Relaxed surfaces of MoPtO4 (I-4)

Miller indices refer to the conventional cell with roughly a = 6.6 Å, c = 4.2 Å. A slab's termination, or an adsorbate's site, needn't be the most stable one. Unless it was free, the lattice is the bulk crystal's, which may come from another functional.

A (112) slab (8 Mo, 32 O and 8 Pt atoms), relaxed in r2SCAN+U with the first 24 atoms held:
48
Lattice="-10.3682 0 0 -5.1841 -9.454 0 0 0 23.1105" pbc="T T F"
O -10.108 -8.223 8.705
O -4.924 -8.223 8.705
O -9.693 -5.48 8.949
O -4.509 -5.48 8.949
Pt -13.834 -7.091 9.39
Pt -8.65 -7.091 9.39
Mo -11.242 -4.727 9.39
Mo -6.058 -4.727 9.39
O -12.812 -8.701 9.879
O -7.628 -8.701 9.879
O -12.355 -5.958 10.028
O -7.171 -5.958 10.028
O -10.982 -3.496 10.646
O -5.798 -3.496 10.646
O -10.567 -0.753 10.89
O -5.383 -0.753 10.89
Pt -9.524 -2.364 11.331
Pt -4.34 -2.364 11.331
Mo -6.932 0 11.331
Mo -1.748 0 11.331
O -8.502 -3.974 11.819
O -3.318 -3.974 11.819
O -8.045 -1.231 11.968
O -2.861 -1.231 11.968
O -11.207 -8.825 6.163
O -6.024 -8.825 6.164
O -9.001 -0.915 6.98
O -3.817 -0.915 6.98
Pt -7.81 -2.365 7.531
Pt -2.626 -2.365 7.53
Mo -5.304 -0.062 7.522
Mo -0.12 -0.062 7.522
O -11.904 -3.953 7.926
O -6.719 -3.953 7.926
O -6.446 -1.286 8.311
O -1.262 -1.286 8.311
O -11.847 -8.254 12.624
O -6.663 -8.254 12.624
O -11.326 -5.523 12.659
O -6.139 -5.522 12.652
Pt -10.368 -7.075 13.211
Pt -5.185 -7.075 13.212
Mo -12.933 -4.793 13.219
Mo -7.747 -4.795 13.217
O -8.857 -6.049 13.888
O -3.677 -6.046 13.891
O -7.434 -3.677 14.439
O -2.253 -3.674 14.44

A (112) slab (8 Mo, 32 O and 8 Pt atoms), relaxed in r2SCAN+U with the first 14 atoms held:
48
Lattice="-10.3682 0 0 -5.1841 -9.454 0 0 0 23.1105" pbc="T T F"
O -7.434 -3.677 6.168
O -2.253 -3.674 6.167
O -8.857 -6.049 6.719
O -3.677 -6.046 6.716
Pt -10.368 -7.075 7.396
Pt -5.185 -7.075 7.395
Mo -12.933 -4.793 7.387
Mo -7.747 -4.795 7.39
O -11.326 -5.523 7.948
O -11.847 -8.254 7.983
O -6.663 -8.254 7.983
O -6.139 -5.522 7.954
O -8.045 -1.231 8.638
O -2.861 -1.231 8.638
O -8.482 -3.981 8.805
O -3.298 -3.981 8.805
Pt -9.492 -2.378 9.31
Pt -4.309 -2.378 9.31
Mo -6.926 -0.005 9.273
Mo -1.741 -0.005 9.272
O -10.556 -0.757 9.72
O -5.373 -0.756 9.721
O -10.91 -3.523 10.052
O -5.727 -3.522 10.05
O -12.821 -8.626 10.663
O -7.637 -8.625 10.661
O -12.394 -5.9 10.725
O -7.213 -5.899 10.722
Pt -13.863 -7.083 11.288
Pt -8.678 -7.083 11.29
Mo -11.221 -4.714 11.332
Mo -6.038 -4.715 11.329
O -10.079 -8.302 11.923
O -4.901 -8.3 11.915
O -9.723 -5.518 11.872
O -4.539 -5.517 11.868
O -6.602 -1.232 12.288
O -1.427 -1.231 12.277
O -11.875 -3.881 12.762
O -6.691 -3.88 12.759
Pt -7.88 -2.366 13.146
Mo -5.403 -0.083 13.112
Mo -0.226 -0.082 13.102
Pt -2.691 -2.365 13.155
O -9.175 -1.013 13.697
O -3.984 -1.012 13.712
O -11.308 -8.793 14.443
O -6.129 -8.793 14.434

A (112) slab with H2O added as an adsorbate (2 H, 8 Mo, 33 O and 8 Pt atoms), relaxed in r2SCAN+U with the first 14 atoms held:
51
Lattice="-10.3682 0 0 -5.1841 -9.454 0 0 0 23.1105" pbc="T T F"
O -7.434 -3.677 6.168
O -2.253 -3.674 6.167
O -8.857 -6.049 6.719
O -3.677 -6.046 6.716
Pt -10.368 -7.075 7.396
Pt -5.185 -7.075 7.395
Mo -12.933 -4.793 7.387
Mo -7.747 -4.795 7.39
O -11.326 -5.523 7.948
O -11.847 -8.254 7.983
O -6.663 -8.254 7.983
O -6.139 -5.522 7.954
O -8.045 -1.231 8.638
O -2.861 -1.231 8.638
O -8.477 -3.983 8.809
O -3.301 -3.981 8.804
Pt -9.49 -2.381 9.311
Pt -4.314 -2.375 9.297
Mo -6.932 0.001 9.276
Mo -1.74 -0.009 9.273
O -10.567 -0.773 9.727
O -5.377 -0.753 9.717
O -10.91 -3.523 10.049
O -5.734 -3.534 10.019
O -7.654 -8.664 10.671
O -12.826 -8.604 10.66
O -7.2 -5.939 10.66
O -12.379 -5.872 10.792
Pt -13.867 -7.063 11.296
Pt -8.665 -7.099 11.285
Mo -6.07 -4.728 11.282
Mo -11.182 -4.697 11.357
O -4.937 -8.275 11.845
O -9.674 -5.506 11.864
O -4.557 -5.496 11.908
O -10.066 -8.286 11.96
O -6.553 -1.242 12.279
O -1.403 -1.136 12.53
O -6.757 -3.894 12.695
O -11.796 -3.854 12.795
Pt -7.876 -2.323 13.133
Mo -5.381 -0.082 13.14
Mo -5.348 -9.438 13.159
Pt -2.692 -2.41 13.243
H -4.07 -4.558 13.359
O -9.068 -0.902 13.71
O -3.996 -1.032 13.767
O -3.959 -3.838 14.02
H -4.845 -3.474 14.162
O -11.314 -8.798 14.458
O -5.952 -8.601 14.495

A (112) slab with H2O added as an adsorbate (2 H, 8 Mo, 33 O and 8 Pt atoms), relaxed in r2SCAN+U with the first 12 atoms held:
51
Lattice="-10.3682 0 0 -5.1841 -9.454 0 0 0 23.1105" pbc="T T F"
O -11.207 -8.825 6.167
O -6.024 -8.825 6.167
O -9.001 -0.915 6.984
O -3.817 -0.915 6.984
Pt -7.81 -2.365 7.534
Pt -2.626 -2.365 7.534
Mo -5.304 -0.062 7.525
Mo -0.12 -0.062 7.526
O -11.904 -3.953 7.93
O -6.719 -3.953 7.93
O -6.446 -1.286 8.314
O -1.262 -1.286 8.315
O -9.664 -5.575 8.675
O -4.479 -5.543 8.75
O -10.076 -8.289 8.764
O -4.937 -8.272 8.763
Mo -11.168 -4.821 9.292
Mo -5.978 -4.759 9.328
Pt -13.846 -7.121 9.391
Pt -8.638 -7.102 9.377
O -12.308 -6.018 9.941
O -7.151 -5.938 9.948
O -12.895 -8.697 10.085
O -7.637 -8.628 10.114
O -10.776 -3.671 10.573
O -5.611 -3.551 10.574
O -10.704 -0.941 10.953
O -5.521 -0.812 11.125
Pt -9.5 -2.437 11.401
Pt -4.304 -2.342 11.412
Mo -7.047 -0.013 11.541
Mo -1.749 -0.025 11.489
O -3.135 -3.885 11.74
O -8.374 -3.955 11.887
O -8.228 -1.171 12.204
O -3.014 -1.074 12.257
O -6.103 -5.635 12.561
O -11.306 -5.595 12.709
O -11.925 -8.279 12.831
O -6.416 -8.344 12.751
Mo -7.654 -4.88 13.236
Mo -12.802 -4.7 13.189
Pt -10.351 -7.183 13.315
Pt -5.031 -7.028 13.295
H -3.886 -0.055 13.409
O -8.77 -6.15 13.852
O -3.636 -5.84 13.927
O -9.377 -8.842 14.069
O -2.041 -3.544 14.359
H -8.577 -8.524 14.511
O -7.272 -3.864 14.527

A (112) slab with H2O added as an adsorbate (2 H, 8 Mo, 33 O and 8 Pt atoms), relaxed in r2SCAN+U with the first 14 atoms held:
51
Lattice="-10.3682 0 0 -5.1841 -9.454 0 0 0 23.1105" pbc="T T F"
O -7.434 -3.677 6.168
O -2.253 -3.674 6.167
O -8.857 -6.049 6.719
O -3.677 -6.046 6.716
Pt -10.368 -7.075 7.396
Pt -5.185 -7.075 7.395
Mo -12.933 -4.793 7.387
Mo -7.747 -4.795 7.39
O -11.326 -5.523 7.948
O -11.847 -8.254 7.983
O -6.663 -8.254 7.983
O -6.139 -5.522 7.954
O -8.045 -1.231 8.638
O -2.861 -1.231 8.638
O -8.473 -3.983 8.811
O -3.3 -3.978 8.803
Mo -12.12 -9.45 9.278
Pt -9.487 -2.382 9.314
Pt -4.314 -2.374 9.299
Mo -1.737 -0.011 9.272
O -10.564 -0.775 9.726
O -5.381 -0.751 9.719
O -5.726 -3.542 10.02
O -10.906 -3.523 10.052
O -7.651 -8.67 10.671
O -12.833 -8.592 10.656
O -7.19 -5.952 10.656
O -12.383 -5.861 10.81
Pt -13.873 -7.053 11.304
Pt -8.658 -7.105 11.287
Mo -6.073 -4.73 11.284
Mo -11.171 -4.696 11.364
O -4.947 -8.264 11.843
O -9.664 -5.512 11.861
O -4.561 -5.488 11.937
O -10.059 -8.291 11.969
O -6.569 -1.237 12.271
O -1.407 -1.131 12.524
O -6.79 -3.893 12.675
O -11.762 -3.847 12.808
Pt -7.894 -2.317 13.123
Mo -5.383 -0.094 13.137
Mo -5.356 -9.431 13.155
Pt -2.679 -2.421 13.242
H -4.096 -4.563 13.343
O -9.072 -0.887 13.705
O -4.007 -1.061 13.754
O -3.926 -3.862 14.02
H -4.789 -3.489 14.247
O -11.309 -8.819 14.464
O -5.963 -8.596 14.492

A (112) slab with NH3 added as an adsorbate (3 H, 8 Mo, 1 N, 32 O and 8 Pt atoms), relaxed in r2SCAN+U with the first 12 atoms held:
52
Lattice="-10.3682 0 0 -5.1841 -9.454 0 0 0 23.1105" pbc="T T F"
O -11.207 -8.825 6.167
O -6.024 -8.825 6.167
O -9.001 -0.915 6.984
O -3.817 -0.915 6.984
Pt -7.81 -2.365 7.534
Pt -2.626 -2.365 7.534
Mo -5.304 -0.062 7.525
Mo -0.12 -0.062 7.526
O -11.904 -3.953 7.93
O -6.719 -3.953 7.93
O -6.446 -1.286 8.314
O -1.262 -1.286 8.315
O -10.086 -8.272 8.749
O -4.913 -8.264 8.747
O -9.661 -5.54 8.748
O -4.469 -5.53 8.767
Mo -11.178 -4.784 9.322
Mo -5.986 -4.767 9.327
Pt -13.831 -7.109 9.397
Pt -8.637 -7.104 9.373
O -7.137 -5.966 9.945
O -7.624 -8.651 10.046
O -12.309 -5.994 9.957
O -12.849 -8.669 10.089
O -10.84 -3.584 10.579
O -5.674 -3.563 10.595
O -10.565 -0.831 10.914
O -5.422 -0.811 11.02
Pt -4.279 -2.401 11.339
Pt -9.471 -2.415 11.357
Mo -1.709 -0.045 11.414
Mo -6.952 -0.039 11.49
O -3.199 -3.998 11.703
O -8.437 -4.003 11.841
O -8.1 -1.236 12.134
O -2.887 -1.21 12.084
O -6.164 -5.649 12.605
O -6.534 -8.37 12.748
O -11.325 -5.624 12.705
O -11.796 -8.371 12.831
Mo -12.844 -4.776 13.161
Mo -7.696 -4.836 13.241
Pt -5.102 -7.085 13.267
Pt -10.309 -7.186 13.392
H -4.096 -0.142 13.574
O -3.648 -5.96 13.888
O -8.813 -6.044 13.962
N -9.275 -8.765 14.168
H -8.299 -8.495 14.285
O -2.132 -3.61 14.339
O -7.29 -3.725 14.448
H -9.648 -9.022 15.079

A (112) slab with NH3 added as an adsorbate (3 H, 8 Mo, 1 N, 32 O and 8 Pt atoms), relaxed in r2SCAN+U with the first 12 atoms held:
52
Lattice="-10.3682 0 0 -5.1841 -9.454 0 0 0 23.1105" pbc="T T F"
O -11.207 -8.825 6.167
O -6.024 -8.825 6.167
O -9.001 -0.915 6.984
O -3.817 -0.915 6.984
Pt -7.81 -2.365 7.534
Pt -2.626 -2.365 7.534
Mo -5.304 -0.062 7.525
Mo -0.12 -0.062 7.526
O -11.904 -3.953 7.93
O -6.719 -3.953 7.93
O -6.446 -1.286 8.314
O -1.262 -1.286 8.315
O -10.065 -8.218 8.68
O -4.881 -8.224 8.688
O -9.659 -5.483 8.822
O -4.484 -5.495 8.826
Pt -13.814 -7.078 9.396
Pt -8.619 -7.073 9.36
Mo -11.188 -4.746 9.356
Mo -6.005 -4.737 9.36
O -7.589 -8.659 9.861
O -12.787 -8.637 10.003
O -12.318 -5.95 10.021
O -7.129 -5.942 10.003
O -10.867 -3.507 10.58
O -5.661 -3.495 10.601
O -10.435 -0.782 10.689
O -5.272 -0.705 10.767
Mo -1.586 -0.009 11.226
Pt -9.424 -2.374 11.271
Pt -4.214 -2.309 11.29
Mo -6.841 -0.025 11.361
O -3.164 -3.917 11.666
O -8.458 -3.961 11.91
O -7.965 -1.255 11.971
O -2.762 -1.161 11.996
O -6.363 -8.274 12.454
O -11.713 -8.327 12.666
O -11.116 -5.429 12.708
Pt -4.885 -7.194 13.017
Mo -12.791 -4.766 13.114
N -5.021 -2.087 13.09
Pt -10.326 -7.087 13.295
H -5.351 -3.034 13.329
H -5.829 -5.565 13.489
O -3.429 -6.124 13.647
Mo -8.096 -4.458 13.596
H -4.201 -1.937 13.685
O -6.264 -4.656 13.778
O -8.867 -6.019 14.025
O -2.302 -3.668 14.394
O -8.58 -3.251 14.662

A (112) slab with NH3 added as an adsorbate (3 H, 8 Mo, 1 N, 32 O and 8 Pt atoms), relaxed in r2SCAN+U with the first 12 atoms held:
52
Lattice="-10.3682 0 0 -5.1841 -9.454 0 0 0 23.1105" pbc="T T F"
O -11.207 -8.825 6.167
O -6.024 -8.825 6.167
O -9.001 -0.915 6.984
O -3.817 -0.915 6.984
Pt -7.81 -2.365 7.534
Pt -2.626 -2.365 7.534
Mo -5.304 -0.062 7.525
Mo -0.12 -0.062 7.526
O -11.904 -3.953 7.93
O -6.719 -3.953 7.93
O -6.446 -1.286 8.314
O -1.262 -1.286 8.315
O -4.915 -8.258 8.741
O -9.67 -5.553 8.731
O -10.083 -8.281 8.757
O -4.475 -5.522 8.791
Mo -11.179 -4.792 9.318
Mo -5.996 -4.759 9.337
Pt -13.834 -7.108 9.401
Pt -8.642 -7.104 9.378
O -7.156 -5.951 9.945
O -12.307 -5.999 9.965
O -12.857 -8.677 10.08
O -7.615 -8.633 10.071
O -10.823 -3.604 10.581
O -5.697 -3.55 10.605
O -10.563 -0.842 10.898
O -5.438 -0.801 11.051
Pt -4.295 -2.395 11.346
Pt -9.472 -2.42 11.368
Mo -1.698 -0.053 11.419
Mo -6.973 -0.026 11.499
O -3.209 -3.992 11.687
O -8.437 -3.999 11.875
O -8.121 -1.221 12.148
O -2.877 -1.224 12.072
O -6.187 -5.69 12.582
O -6.502 -8.405 12.775
O -11.837 -8.338 12.828
O -11.351 -5.591 12.755
Mo -12.877 -4.742 13.174
Pt -5.102 -7.085 13.287
Mo -7.694 -4.857 13.254
Pt -10.332 -7.174 13.386
H -4.124 -0.134 13.485
O -3.686 -5.912 13.912
O -8.826 -6.053 13.975
N -9.298 -8.775 14.101
H -8.319 -8.518 14.224
O -2.185 -3.544 14.326
O -7.25 -3.773 14.473
H -9.669 -9.061 15.002

A (112) slab with NH3 added as an adsorbate (3 H, 8 Mo, 1 N, 32 O and 8 Pt atoms), relaxed in r2SCAN+U with the first 14 atoms held:
52
Lattice="-10.3682 0 0 -5.1841 -9.454 0 0 0 23.1105" pbc="T T F"
O -7.434 -3.677 6.168
O -2.253 -3.674 6.167
O -8.857 -6.049 6.719
O -3.677 -6.046 6.716
Pt -10.368 -7.075 7.396
Pt -5.185 -7.075 7.395
Mo -12.933 -4.793 7.387
Mo -7.747 -4.795 7.39
O -11.326 -5.523 7.948
O -11.847 -8.254 7.983
O -6.663 -8.254 7.983
O -6.139 -5.522 7.954
O -8.045 -1.231 8.638
O -2.861 -1.231 8.638
O -8.478 -3.981 8.807
O -3.301 -3.982 8.804
Pt -9.488 -2.381 9.32
Pt -4.314 -2.375 9.294
Mo -6.926 -0.003 9.274
Mo -1.742 -0.007 9.274
O -10.571 -0.776 9.728
O -5.372 -0.753 9.714
O -5.747 -3.522 10.005
O -10.898 -3.524 10.079
O -7.228 -5.926 10.638
O -7.663 -8.655 10.664
O -12.801 -8.62 10.675
O -12.361 -5.88 10.8
Pt -13.859 -7.075 11.269
Pt -8.667 -7.094 11.301
Mo -6.076 -4.73 11.258
Mo -11.182 -4.698 11.383
O -4.945 -8.279 11.789
O -4.57 -5.518 11.835
O -9.676 -5.507 11.902
O -10.044 -8.293 12.008
O -6.497 -1.256 12.323
O -1.412 -1.123 12.524
O -6.747 -3.915 12.692
O -11.814 -3.864 12.823
Mo -5.342 -9.436 13.115
Pt -7.865 -2.337 13.097
Mo -5.356 -0.08 13.194
Pt -2.693 -2.414 13.315
H -4.033 -4.606 13.532
O -9.057 -0.902 13.644
O -3.967 -1.007 13.849
N -3.93 -3.797 14.148
H -4.861 -3.42 14.312
O -11.313 -8.79 14.499
O -5.913 -8.584 14.463
H -3.557 -4.114 15.038

A (112) slab (8 Mo, 32 O and 8 Pt atoms), relaxed in r2SCAN+U with the first 12 atoms held:
48
Lattice="-10.3682 0 0 -5.1841 -9.454 0 0 0 23.1105" pbc="T T F"
O -11.207 -8.825 6.167
O -6.024 -8.825 6.167
O -9.001 -0.915 6.984
O -3.817 -0.915 6.984
Pt -7.81 -2.365 7.534
Pt -2.626 -2.365 7.534
Mo -5.304 -0.062 7.525
Mo -0.12 -0.062 7.526
O -11.904 -3.953 7.93
O -6.719 -3.953 7.93
O -6.446 -1.286 8.314
O -1.262 -1.286 8.315
O -9.668 -5.548 8.744
O -10.095 -8.277 8.758
O -4.913 -8.274 8.755
O -4.484 -5.543 8.757
Mo -11.175 -4.779 9.323
Mo -5.994 -4.773 9.327
Pt -13.835 -7.11 9.392
Pt -8.652 -7.11 9.393
O -12.329 -5.972 9.952
O -7.152 -5.964 9.951
O -12.844 -8.663 10.085
O -7.658 -8.656 10.098
O -10.827 -3.585 10.585
O -5.655 -3.572 10.588
O -10.626 -0.842 10.993
O -5.444 -0.832 11.006
Pt -9.476 -2.399 11.381
Pt -4.296 -2.395 11.382
Mo -6.954 -0.029 11.488
Mo -1.763 -0.037 11.489
O -8.383 -3.964 11.822
O -3.205 -3.965 11.811
O -8.123 -1.195 12.155
O -2.933 -1.201 12.155
O -11.272 -5.62 12.584
O -6.081 -5.636 12.561
O -11.776 -8.321 12.791
O -6.572 -8.34 12.798
Mo -12.825 -4.818 13.195
Mo -7.628 -4.833 13.191
Pt -10.299 -7.104 13.281
Pt -5.11 -7.106 13.29
O -8.775 -6.047 13.873
O -3.603 -6.026 13.886
O -7.23 -3.756 14.426
O -2.07 -3.725 14.419
